Relaxed structures: Fm-3m BaO(100) on Pnma Sr2Sn(001)

6 cells of BaO(100) on 2 of Sr2Sn(001), with [001] along [010]; the film is strained by +1.4% and −3.0% in the plane and +0.9% along its normal. The learned potential PET-MAD placed the film on the substrate, for up to three pairs of terminations. DFT then relaxed up to 6 Å on each side of the interface, with the rest of the substrate held and the rest of the film rigid, and the same atoms of each slab alone.

The interface (42 Ba, 42 O, 20 Sn and 40 Sr atoms), relaxed in r2SCAN+rVV10:
144
Lattice="5.3505 0 0 0 16.7763 0 0 0 56" pbc="T T F"
Sr 4.013 3.938 6.707
Sr 4.013 12.326 6.707
Sn 1.337 2.15 7.448
Sr 1.33 7.216 7.421
Sn 1.337 10.538 7.448
Sr 1.33 15.604 7.421
Sr 4.01 1.193 9.121
Sr 4.01 9.581 9.121
Sn 4.008 6.256 9.338
Sn 4.008 14.644 9.338
Sr 1.336 4.05 10.194
Sr 1.336 12.438 10.194
Sr 1.338 8.209 11.559
Sr 1.338 16.598 11.559
Sn 4.013 2.107 12.306
Sn 4.013 10.495 12.306
Sr 4.013 5.503 12.641
Sr 4.013 13.891 12.641
Sr 1.338 2.885 14.127
Sr 1.338 11.273 14.127
Sn 1.338 6.281 14.461
Sn 1.338 14.669 14.461
Sr 4.013 0.179 15.208
Sr 4.013 8.567 15.208
Sr 4.013 4.373 16.598
Sr 4.013 12.761 16.598
Sn 1.338 2.087 17.345
Sn 1.338 10.475 17.345
Sr 1.338 7.079 17.68
Sr 1.338 15.467 17.68
Sr 4.013 1.309 19.166
Sr 4.013 9.697 19.166
Sn 4.013 6.301 19.5
Sn 4.013 14.689 19.5
Sr 1.338 4.015 20.247
Sr 1.338 12.403 20.247
Sr 1.338 8.209 21.637
Sr 1.338 16.598 21.637
Sn 4.013 2.107 22.384
Sn 4.013 10.495 22.384
Sr 4.013 5.503 22.718
Sr 4.013 13.891 22.718
Sr 1.338 2.885 24.204
Sr 1.338 11.273 24.204
Sn 1.338 6.281 24.539
Sn 1.338 14.669 24.539
Sr 4.013 0.179 25.286
Sr 4.013 8.567 25.286
Sr 3.828 4.363 26.64
Sr 4.198 12.751 26.642
Sn 1.013 2.131 27.47
Sn 1.663 10.518 27.471
Sr 1.244 7.234 27.671
Sr 1.431 15.624 27.67
Sn 3.762 6.314 29.384
Sn 4.263 14.705 29.384
Sr 3.527 1.309 29.551
Sr 4.499 9.695 29.552
Sr 0.875 4.358 29.986
Sr 1.801 12.747 29.986
O 2.993 1.511 32.028
O 5.033 9.895 32.027
O 0.371 4.19 32.461
Ba 5.349 7.194 32.496
O 2.304 12.582 32.461
Ba 2.675 15.581 32.496
Ba 0.21 1.436 32.586
Ba 2.465 9.825 32.587
Ba 2.973 4.466 32.652
Ba 5.053 12.856 32.653
O 2.648 7.149 33.042
O 0.024 15.532 33.042
O 0.085 1.637 35.287
Ba 0.12 4.381 35.345
O 2.591 10.027 35.288
Ba 2.555 12.769 35.345
Ba 2.754 1.529 35.426
O 2.807 4.23 35.362
O 5.335 7.172 35.417
Ba 5.272 9.917 35.426
O 5.219 12.617 35.363
O 2.69 15.563 35.416
Ba 2.675 7.144 35.474
Ba 0 15.534 35.474
Ba 0 1.553 38.188
O 2.675 1.553 38.188
O 0 4.349 38.188
Ba 2.675 4.349 38.188
Ba 0 7.145 38.188
O 2.675 7.145 38.188
O 0 9.941 38.188
Ba 2.675 9.941 38.188
Ba 0 12.738 38.188
O 2.675 12.738 38.188
O 0 15.534 38.188
Ba 2.675 15.534 38.188
O 0 1.553 40.97
Ba 2.675 1.553 40.97
Ba 0 4.349 40.97
O 2.675 4.349 40.97
O 0 7.145 40.97
Ba 2.675 7.145 40.97
Ba 0 9.941 40.97
O 2.675 9.941 40.97
O 0 12.738 40.97
Ba 2.675 12.738 40.97
Ba 0 15.534 40.97
O 2.675 15.534 40.97
Ba 0 1.553 43.752
O 2.675 1.553 43.752
O 0 4.349 43.752
Ba 2.675 4.349 43.752
Ba 0 7.145 43.752
O 2.675 7.145 43.752
O 0 9.941 43.752
Ba 2.675 9.941 43.752
Ba 0 12.738 43.752
O 2.675 12.738 43.752
O 0 15.534 43.752
Ba 2.675 15.534 43.752
Ba 2.675 1.558 46.548
Ba 0 4.354 46.548
Ba 2.675 7.15 46.548
Ba 0 9.946 46.548
Ba 2.675 12.742 46.548
Ba 0 15.538 46.548
O 5.346 1.55 46.611
O 2.67 4.346 46.611
O 5.346 7.142 46.611
O 2.67 9.938 46.611
O 5.346 12.735 46.611
O 2.67 15.531 46.611
O 2.673 1.537 49.151
O 5.348 4.333 49.151
O 2.673 7.13 49.151
O 5.348 9.925 49.151
O 2.673 12.722 49.151
O 5.348 15.518 49.151
Ba 5.35 1.551 49.302
Ba 2.675 4.347 49.302
Ba 5.35 7.144 49.302
Ba 2.675 9.939 49.302
Ba 5.35 12.736 49.302
Ba 2.675 15.532 49.302

The strained slab of Fm-3m BaO(100) alone (42 Ba and 42 O atoms), relaxed in r2SCAN+rVV10:
84
Lattice="5.3505 0 0 0 16.7763 0 0 0 30.24" pbc="T T F"
Ba 0.001 1.523 6.798
Ba 2.677 4.318 6.798
Ba 0.001 7.116 6.797
Ba 2.676 9.91 6.797
Ba 5.349 12.707 6.795
Ba 2.676 15.503 6.798
O 2.68 1.553 6.942
O 0.004 4.348 6.942
O 2.679 7.147 6.941
O 0.005 9.941 6.941
O 2.682 12.739 6.941
O 0.006 15.533 6.942
O 0.001 1.539 9.461
Ba 2.676 1.541 9.548
Ba 0.002 4.338 9.547
O 2.677 4.334 9.462
O 0.001 7.131 9.459
Ba 2.676 7.133 9.547
Ba 0.001 9.93 9.547
O 2.676 9.926 9.461
O 0.001 12.723 9.459
Ba 2.676 12.725 9.546
Ba 0.001 15.521 9.547
O 2.676 15.518 9.461
Ba 0.004 1.551 12.343
O 2.679 1.551 12.343
O 0.004 4.347 12.343
Ba 2.679 4.347 12.343
Ba 0.004 7.143 12.343
O 2.679 7.143 12.343
O 0.004 9.939 12.343
Ba 2.679 9.939 12.343
Ba 0.004 12.735 12.343
O 2.679 12.735 12.343
O 0.004 15.531 12.343
Ba 2.679 15.531 12.343
O 0.004 1.551 15.125
Ba 2.679 1.551 15.125
Ba 0.004 4.347 15.125
O 2.679 4.347 15.125
O 0.004 7.143 15.125
Ba 2.679 7.143 15.125
Ba 0.004 9.939 15.125
O 2.679 9.939 15.125
O 0.004 12.735 15.125
Ba 2.679 12.735 15.125
Ba 0.004 15.531 15.125
O 2.679 15.531 15.125
Ba 0.004 1.551 17.907
O 2.679 1.551 17.907
O 0.004 4.347 17.907
Ba 2.679 4.347 17.907
Ba 0.004 7.143 17.907
O 2.679 7.143 17.907
O 0.004 9.939 17.907
Ba 2.679 9.939 17.907
Ba 0.004 12.735 17.907
O 2.679 12.735 17.907
O 0.004 15.531 17.907
Ba 2.679 15.531 17.907
Ba 2.679 1.555 20.702
Ba 0.004 4.351 20.702
Ba 2.679 7.147 20.702
Ba 0.004 9.943 20.702
Ba 2.679 12.739 20.702
Ba 0.004 15.535 20.702
O 5.35 1.548 20.765
O 2.675 4.344 20.765
O 5.35 7.14 20.765
O 2.675 9.936 20.765
O 5.35 12.732 20.765
O 2.675 15.528 20.765
O 2.677 1.535 23.306
O 0.002 4.331 23.306
O 2.677 7.127 23.306
O 0.002 9.923 23.306
O 2.677 12.719 23.306
O 0.002 15.515 23.306
Ba 0.004 1.549 23.457
Ba 2.679 4.345 23.457
Ba 0.004 7.141 23.457
Ba 2.679 9.937 23.457
Ba 0.004 12.733 23.457
Ba 2.679 15.529 23.457
